Relaxed structures from a DFT study of the reaction C (second layer) + Si (top layer) → C (top layer) + Si (second layer) (direct exchange between the top two layers; the two bonded atoms swap places directly, with no adatom or vacancy to help) on clean Si(001)-2×1, strained by −3.0% in its plane

They can include metastable forms and reference structures, such as a clean host or a free molecule. Learned potentials proposed many of the starting structures, and made any amorphous part.

A slab (CH32Si111), relaxed in r2SCAN+rVV10 with the first 64 atoms held:
144
Lattice="14.9135 0 0 0 14.9135 0 0 0 22.5" pbc="T T F"
H 1.864 0.753 6
H 5.593 0.753 6
H 9.321 0.753 6
H 13.049 0.753 6
H 1.864 2.975 6
H 5.593 2.975 6
H 9.321 2.975 6
H 13.049 2.975 6
H 1.864 4.482 6
H 5.593 4.482 6
H 9.321 4.482 6
H 13.049 4.482 6
H 1.864 6.704 6
H 5.593 6.704 6
H 9.321 6.704 6
H 13.049 6.704 6
H 1.864 8.21 6
H 5.593 8.21 6
H 9.321 8.21 6
H 13.049 8.21 6
H 1.864 10.432 6
H 5.593 10.432 6
H 9.321 10.432 6
H 13.049 10.432 6
H 1.864 11.938 6
H 5.593 11.938 6
H 9.321 11.938 6
H 13.049 11.938 6
H 1.864 14.16 6
H 5.593 14.16 6
H 9.321 14.16 6
H 13.049 14.16 6
Si 1.864 1.864 6.993
Si 5.593 1.864 6.993
Si 9.321 1.864 6.993
Si 13.049 1.864 6.993
Si 1.864 5.593 6.993
Si 5.593 5.593 6.993
Si 9.321 5.593 6.993
Si 13.049 5.593 6.993
Si 1.864 9.321 6.993
Si 5.593 9.321 6.993
Si 9.321 9.321 6.993
Si 13.049 9.321 6.993
Si 1.864 13.049 6.993
Si 5.593 13.049 6.993
Si 9.321 13.049 6.993
Si 13.049 13.049 6.993
Si 0 1.864 8.38
Si 3.728 1.864 8.38
Si 7.457 1.864 8.38
Si 11.185 1.864 8.38
Si 0 5.593 8.38
Si 3.728 5.593 8.38
Si 7.457 5.593 8.38
Si 11.185 5.593 8.38
Si 0 9.321 8.38
Si 3.728 9.321 8.38
Si 7.457 9.321 8.38
Si 11.185 9.321 8.38
Si 0 13.049 8.38
Si 3.728 13.049 8.38
Si 7.457 13.049 8.38
Si 11.185 13.049 8.38
Si 7.385 -0.001 9.764
Si 11.188 0.007 9.776
Si 14.829 0.002 9.775
Si 0.003 3.73 9.768
Si 3.809 3.734 9.77
Si 7.447 3.722 9.751
Si 11.253 3.735 9.771
Si 3.774 7.442 9.779
Si 7.39 7.467 9.752
Si 11.193 7.453 9.781
Si 14.865 7.455 9.772
Si 3.781 11.185 9.762
Si 7.439 11.187 9.761
Si 11.251 11.185 9.769
Si 14.885 11.185 9.769
Si 3.727 14.908 9.759
Si 9.274 0.051 11.075
Si 1.913 3.73 11.07
Si 9.341 3.799 11.057
Si 1.863 7.437 11.066
Si 9.265 7.516 11.07
Si 1.88 11.181 11.06
Si 9.347 11.233 11.055
Si 1.823 14.904 11.061
Si 5.65 3.728 11.242
Si 13.095 3.722 11.234
Si 13.027 7.466 11.24
Si 5.615 11.176 11.224
Si 5.545 14.876 11.223
Si 12.999 0.014 11.269
Si 5.605 7.4 11.268
Si 13.073 11.182 11.261
Si 1.844 1.857 12.419
Si 9.277 1.936 12.431
Si 9.176 5.664 12.443
Si 1.864 9.312 12.412
Si 9.31 9.388 12.441
Si 1.851 13.041 12.431
Si 9.313 13.094 12.422
Si 1.989 5.585 12.453
Si 5.552 1.83 12.619
Si 13.086 5.59 12.642
Si 5.578 9.306 12.63
Si 13.018 1.891 12.708
Si 5.908 5.541 12.73
Si 13.043 9.313 12.7
Si 5.582 13.022 12.67
Si 13.033 13.052 12.688
C 7.638 5.487 13.625
Si 11.078 5.51 13.881
Si 7.487 9.036 13.945
Si 3.645 9.421 13.947
Si 0.08 1.752 13.986
Si 7.453 1.762 13.96
Si 3.63 1.951 13.954
Si 11.035 2.048 13.99
Si 3.847 5.456 13.997
Si 0.148 5.704 13.965
Si 0.103 9.187 13.975
Si 11.083 9.469 14.009
Si 3.634 12.904 13.976
Si 11.073 12.95 13.985
Si 7.545 13.063 13.956
Si 0.076 13.161 13.987
Si 8.27 3.883 14.417
Si 10.161 7.444 14.643
Si 10.181 0.035 14.713
Si 1.035 3.723 14.715
Si 2.825 7.407 14.7
Si 8.419 11.009 14.727
Si 0.993 11.177 14.716
Si 2.731 14.887 14.716
Si 7.872 6.946 15.027
Si 10.405 3.853 15.427
Si 3.248 3.706 15.491
Si 0.615 7.439 15.503
Si 3.198 11.154 15.507
Si 10.62 11.2 15.536
Si 0.53 14.911 15.514
Si 7.972 14.892 15.463

A slab (CH32Si111), relaxed in r2SCAN+rVV10 with the first 64 atoms held:
144
Lattice="14.9135 0 0 0 14.9135 0 0 0 22.5" pbc="T T F"
H 1.864 0.753 6
H 5.593 0.753 6
H 9.321 0.753 6
H 13.049 0.753 6
H 1.864 2.975 6
H 5.593 2.975 6
H 9.321 2.975 6
H 13.049 2.975 6
H 1.864 4.482 6
H 5.593 4.482 6
H 9.321 4.482 6
H 13.049 4.482 6
H 1.864 6.704 6
H 5.593 6.704 6
H 9.321 6.704 6
H 13.049 6.704 6
H 1.864 8.21 6
H 5.593 8.21 6
H 9.321 8.21 6
H 13.049 8.21 6
H 1.864 10.432 6
H 5.593 10.432 6
H 9.321 10.432 6
H 13.049 10.432 6
H 1.864 11.938 6
H 5.593 11.938 6
H 9.321 11.938 6
H 13.049 11.938 6
H 1.864 14.16 6
H 5.593 14.16 6
H 9.321 14.16 6
H 13.049 14.16 6
Si 1.864 1.864 6.993
Si 5.593 1.864 6.993
Si 9.321 1.864 6.993
Si 13.049 1.864 6.993
Si 1.864 5.593 6.993
Si 5.593 5.593 6.993
Si 9.321 5.593 6.993
Si 13.049 5.593 6.993
Si 1.864 9.321 6.993
Si 5.593 9.321 6.993
Si 9.321 9.321 6.993
Si 13.049 9.321 6.993
Si 1.864 13.049 6.993
Si 5.593 13.049 6.993
Si 9.321 13.049 6.993
Si 13.049 13.049 6.993
Si 0 1.864 8.38
Si 3.728 1.864 8.38
Si 7.457 1.864 8.38
Si 11.185 1.864 8.38
Si 0 5.593 8.38
Si 3.728 5.593 8.38
Si 7.457 5.593 8.38
Si 11.185 5.593 8.38
Si 0 9.321 8.38
Si 3.728 9.321 8.38
Si 7.457 9.321 8.38
Si 11.185 9.321 8.38
Si 0 13.049 8.38
Si 3.728 13.049 8.38
Si 7.457 13.049 8.38
Si 11.185 13.049 8.38
Si 3.793 0 9.773
Si 7.445 0 9.776
Si 11.236 0 9.782
Si 14.886 0 9.774
Si 3.765 3.733 9.777
Si 7.389 3.725 9.765
Si 11.214 3.722 9.757
Si 14.858 3.727 9.77
Si 3.777 7.456 9.76
Si 7.423 7.457 9.756
Si 11.24 7.457 9.756
Si 14.895 7.457 9.768
Si 3.765 11.18 9.777
Si 7.389 11.19 9.764
Si 11.215 11.192 9.756
Si 14.858 11.186 9.771
Si 9.303 3.68 11.032
Si 9.337 7.458 11.032
Si 9.303 11.234 11.031
Si 1.885 -0.001 11.063
Si 9.342 0.001 11.1
Si 1.85 3.73 11.062
Si 1.884 7.456 11.07
Si 1.85 11.185 11.062
Si 13.022 3.719 11.246
Si 5.598 7.457 11.23
Si 13.065 7.456 11.234
Si 13.022 11.193 11.246
Si 5.628 0 11.255
Si 13.066 -0.001 11.264
Si 5.582 3.752 11.276
Si 5.583 11.162 11.276
Si 9.265 5.559 12.335
Si 9.266 9.356 12.336
Si 1.861 1.865 12.423
Si 1.866 5.589 12.433
Si 1.866 9.324 12.429
Si 1.861 13.048 12.427
Si 9.308 1.869 12.466
Si 9.306 13.046 12.463
Si 5.595 1.872 12.683
Si 13.034 1.868 12.699
Si 5.624 5.634 12.708
Si 13.065 5.596 12.663
Si 5.625 9.281 12.706
Si 13.064 9.316 12.662
Si 5.595 13.043 12.684
Si 13.035 13.044 12.701
Si 11.061 5.555 13.878
Si 11.061 9.356 13.881
Si 11.086 1.74 14.028
Si 3.637 1.754 13.973
Si 0.088 1.98 13.979
Si 7.525 2.032 14.018
Si 0.088 5.464 13.985
Si 3.648 5.723 13.984
Si 7.623 5.76 13.97
Si 3.648 9.2 13.978
Si 7.623 9.153 13.97
Si 0.09 9.44 13.979
Si 0.088 12.924 13.983
Si 7.525 12.881 14.018
Si 3.638 13.17 13.978
Si 11.083 13.173 14.024
C 8.219 7.456 14.517
Si 9.991 7.455 14.622
Si 2.744 3.74 14.722
Si 0.983 7.452 14.721
Si 2.745 11.183 14.722
Si 0.991 14.909 14.722
Si 8.41 0 14.761
Si 10.085 3.672 14.761
Si 10.08 11.241 14.756
Si 3.193 0.006 15.511
Si 0.539 3.72 15.521
Si 7.898 3.892 15.482
Si 3.177 7.463 15.518
Si 7.895 11.021 15.484
Si 0.54 11.181 15.521
Si 10.619 14.912 15.54

A slab (CH32Si111), relaxed in r2SCAN+rVV10 with the first 64 atoms held:
144
Lattice="14.9135 0 0 0 14.9135 0 0 0 22.5" pbc="T T F"
H 1.864 0.753 6
H 5.593 0.753 6
H 9.321 0.753 6
H 13.049 0.753 6
H 1.864 2.975 6
H 5.593 2.975 6
H 9.321 2.975 6
H 13.049 2.975 6
H 1.864 4.482 6
H 5.593 4.482 6
H 9.321 4.482 6
H 13.049 4.482 6
H 1.864 6.704 6
H 5.593 6.704 6
H 9.321 6.704 6
H 13.049 6.704 6
H 1.864 8.21 6
H 5.593 8.21 6
H 9.321 8.21 6
H 13.049 8.21 6
H 1.864 10.432 6
H 5.593 10.432 6
H 9.321 10.432 6
H 13.049 10.432 6
H 1.864 11.938 6
H 5.593 11.938 6
H 9.321 11.938 6
H 13.049 11.938 6
H 1.864 14.16 6
H 5.593 14.16 6
H 9.321 14.16 6
H 13.049 14.16 6
Si 1.864 1.864 6.993
Si 5.593 1.864 6.993
Si 9.321 1.864 6.993
Si 13.049 1.864 6.993
Si 1.864 5.593 6.993
Si 5.593 5.593 6.993
Si 9.321 5.593 6.993
Si 13.049 5.593 6.993
Si 1.864 9.321 6.993
Si 5.593 9.321 6.993
Si 9.321 9.321 6.993
Si 13.049 9.321 6.993
Si 1.864 13.049 6.993
Si 5.593 13.049 6.993
Si 9.321 13.049 6.993
Si 13.049 13.049 6.993
Si 0 1.864 8.38
Si 3.728 1.864 8.38
Si 7.457 1.864 8.38
Si 11.185 1.864 8.38
Si 0 5.593 8.38
Si 3.728 5.593 8.38
Si 7.457 5.593 8.38
Si 11.185 5.593 8.38
Si 0 9.321 8.38
Si 3.728 9.321 8.38
Si 7.457 9.321 8.38
Si 11.185 9.321 8.38
Si 0 13.049 8.38
Si 3.728 13.049 8.38
Si 7.457 13.049 8.38
Si 11.185 13.049 8.38
Si 3.781 0.001 9.762
Si 11.252 0 9.768
Si 14.886 0 9.769
Si 3.773 3.744 9.779
Si 7.39 3.718 9.753
Si 11.191 3.732 9.782
Si 14.865 3.73 9.772
Si 11.254 7.45 9.771
Si 0.003 7.455 9.768
Si 3.808 7.451 9.77
Si 7.447 7.463 9.751
Si 3.727 11.191 9.759
Si 7.385 11.187 9.765
Si 11.188 11.178 9.777
Si 14.83 11.184 9.775
Si 7.44 14.911 9.761
Si 1.88 0.005 11.06
Si 1.862 3.749 11.066
Si 9.264 3.663 11.073
Si 9.341 7.381 11.056
Si 1.913 7.455 11.071
Si 9.274 11.129 11.076
Si 1.823 11.195 11.062
Si 9.348 14.862 11.054
Si 5.616 0.01 11.224
Si 13.026 3.72 11.24
Si 5.65 7.459 11.242
Si 13.096 7.463 11.235
Si 5.545 11.225 11.223
Si 13.073 0.003 11.261
Si 5.605 3.787 11.268
Si 12.999 11.171 11.269
Si 9.309 1.79 12.445
Si 1.864 1.874 12.411
Si 9.176 5.516 12.445
Si 9.279 9.243 12.432
Si 1.846 9.329 12.419
Si 9.314 13.001 12.421
Si 1.852 13.059 12.431
Si 1.988 5.6 12.454
Si 5.578 1.882 12.628
Si 13.086 5.595 12.643
Si 5.552 9.357 12.618
Si 13.042 1.873 12.699
Si 5.907 5.645 12.732
Si 13.02 9.294 12.707
Si 13.033 13.047 12.689
Si 5.582 13.079 12.67
C 7.639 5.7 13.625
Si 3.644 1.769 13.946
Si 7.483 2.153 13.948
Si 11.08 5.682 13.883
Si 11.084 1.721 14.01
Si 0.103 1.994 13.974
Si 0.149 5.477 13.967
Si 3.846 5.733 13.999
Si 11.037 9.143 13.99
Si 3.631 9.24 13.953
Si 0.082 9.428 13.985
Si 7.452 9.427 13.96
Si 0.076 12.933 13.988
Si 7.546 13.039 13.953
Si 3.634 13.2 13.978
Si 11.074 13.156 13.985
Si 8.272 7.305 14.413
Si 10.162 3.747 14.641
Si 0.993 0.004 14.715
Si 8.42 0.182 14.724
Si 2.824 3.782 14.7
Si 1.034 7.458 14.717
Si 2.734 11.217 14.72
Si 10.183 11.158 14.712
Si 7.871 4.242 15.029
Si 10.405 7.338 15.429
Si 3.198 0.037 15.507
Si 0.613 3.741 15.504
Si 3.248 7.485 15.491
Si 0.532 11.183 15.514
Si 7.975 11.211 15.461
Si 10.621 14.904 15.539

A slab (CH32Si111), relaxed in r2SCAN+rVV10 with the first 64 atoms held:
144
Lattice="14.9135 0 0 0 14.9135 0 0 0 22.5" pbc="T T F"
H 1.864 0.753 6
H 5.593 0.753 6
H 9.321 0.753 6
H 13.049 0.753 6
H 1.864 2.975 6
H 5.593 2.975 6
H 9.321 2.975 6
H 13.049 2.975 6
H 1.864 4.482 6
H 5.593 4.482 6
H 9.321 4.482 6
H 13.049 4.482 6
H 1.864 6.704 6
H 5.593 6.704 6
H 9.321 6.704 6
H 13.049 6.704 6
H 1.864 8.21 6
H 5.593 8.21 6
H 9.321 8.21 6
H 13.049 8.21 6
H 1.864 10.432 6
H 5.593 10.432 6
H 9.321 10.432 6
H 13.049 10.432 6
H 1.864 11.938 6
H 5.593 11.938 6
H 9.321 11.938 6
H 13.049 11.938 6
H 1.864 14.16 6
H 5.593 14.16 6
H 9.321 14.16 6
H 13.049 14.16 6
Si 1.864 1.864 6.993
Si 5.593 1.864 6.993
Si 9.321 1.864 6.993
Si 13.049 1.864 6.993
Si 1.864 5.593 6.993
Si 5.593 5.593 6.993
Si 9.321 5.593 6.993
Si 13.049 5.593 6.993
Si 1.864 9.321 6.993
Si 5.593 9.321 6.993
Si 9.321 9.321 6.993
Si 13.049 9.321 6.993
Si 1.864 13.049 6.993
Si 5.593 13.049 6.993
Si 9.321 13.049 6.993
Si 13.049 13.049 6.993
Si 0 1.864 8.38
Si 3.728 1.864 8.38
Si 7.457 1.864 8.38
Si 11.185 1.864 8.38
Si 0 5.593 8.38
Si 3.728 5.593 8.38
Si 7.457 5.593 8.38
Si 11.185 5.593 8.38
Si 0 9.321 8.38
Si 3.728 9.321 8.38
Si 7.457 9.321 8.38
Si 11.185 9.321 8.38
Si 0 13.049 8.38
Si 3.728 13.049 8.38
Si 7.457 13.049 8.38
Si 11.185 13.049 8.38
Si 3.799 0.005 9.778
Si 14.894 0.002 9.771
Si 3.73 3.729 9.762
Si 7.393 3.729 9.766
Si 11.189 3.728 9.771
Si 14.838 3.729 9.773
Si 3.8 7.451 9.778
Si 7.424 7.461 9.754
Si 11.266 7.459 9.758
Si 14.895 7.454 9.771
Si 3.757 11.186 9.77
Si 7.407 11.185 9.775
Si 11.206 11.185 9.77
Si 14.855 11.185 9.771
Si 7.424 14.91 9.754
Si 11.266 14.911 9.758
Si 9.346 7.504 11.006
Si 9.346 14.864 11.005
Si 1.89 0.001 11.064
Si 1.829 3.73 11.067
Si 9.283 3.724 11.078
Si 1.891 7.455 11.065
Si 1.848 11.187 11.063
Si 9.307 11.183 11.082
Si 5.551 3.73 11.228
Si 5.635 0.018 11.268
Si 13.08 0.007 11.26
Si 13.003 3.728 11.256
Si 5.635 7.441 11.268
Si 13.08 7.447 11.26
Si 5.577 11.186 11.255
Si 13.022 11.184 11.251
Si 9.329 1.789 12.364
Si 1.86 1.864 12.428
Si 1.86 5.593 12.434
Si 9.33 5.662 12.358
Si 1.871 9.322 12.424
Si 9.335 9.313 12.429
Si 1.871 13.05 12.429
Si 9.336 13.054 12.425
Si 5.61 1.903 12.697
Si 13.025 1.872 12.703
Si 5.609 5.557 12.698
Si 13.026 5.583 12.704
Si 5.605 9.314 12.682
Si 13.05 9.317 12.682
Si 5.604 13.06 12.683
Si 13.05 13.051 12.683
Si 11.041 1.715 13.98
Si 3.64 1.759 13.977
Si 0.082 1.977 13.983
Si 7.596 2.115 13.968
Si 7.599 5.346 13.962
Si 0.08 5.468 13.99
Si 3.643 5.709 13.983
Si 11.04 5.74 13.977
Si 3.647 9.208 13.975
Si 11.1 9.186 13.987
Si 0.095 9.434 13.973
Si 7.566 9.366 13.973
Si 0.093 12.925 13.979
Si 7.569 13.012 13.968
Si 3.649 13.175 13.98
Si 11.099 13.186 13.985
C 8.268 3.731 14.559
Si 10.065 3.728 14.601
Si 2.725 3.734 14.727
Si 0.993 7.45 14.722
Si 2.748 11.191 14.722
Si 10.215 11.186 14.706
Si 0.993 14.909 14.722
Si 8.455 0.111 14.791
Si 8.453 7.353 14.792
Si 3.198 0.009 15.512
Si 0.527 3.721 15.523
Si 3.198 7.462 15.512
Si 0.544 11.179 15.513
Si 8.013 11.19 15.462
Si 10.674 0 15.563
Si 10.673 7.456 15.56
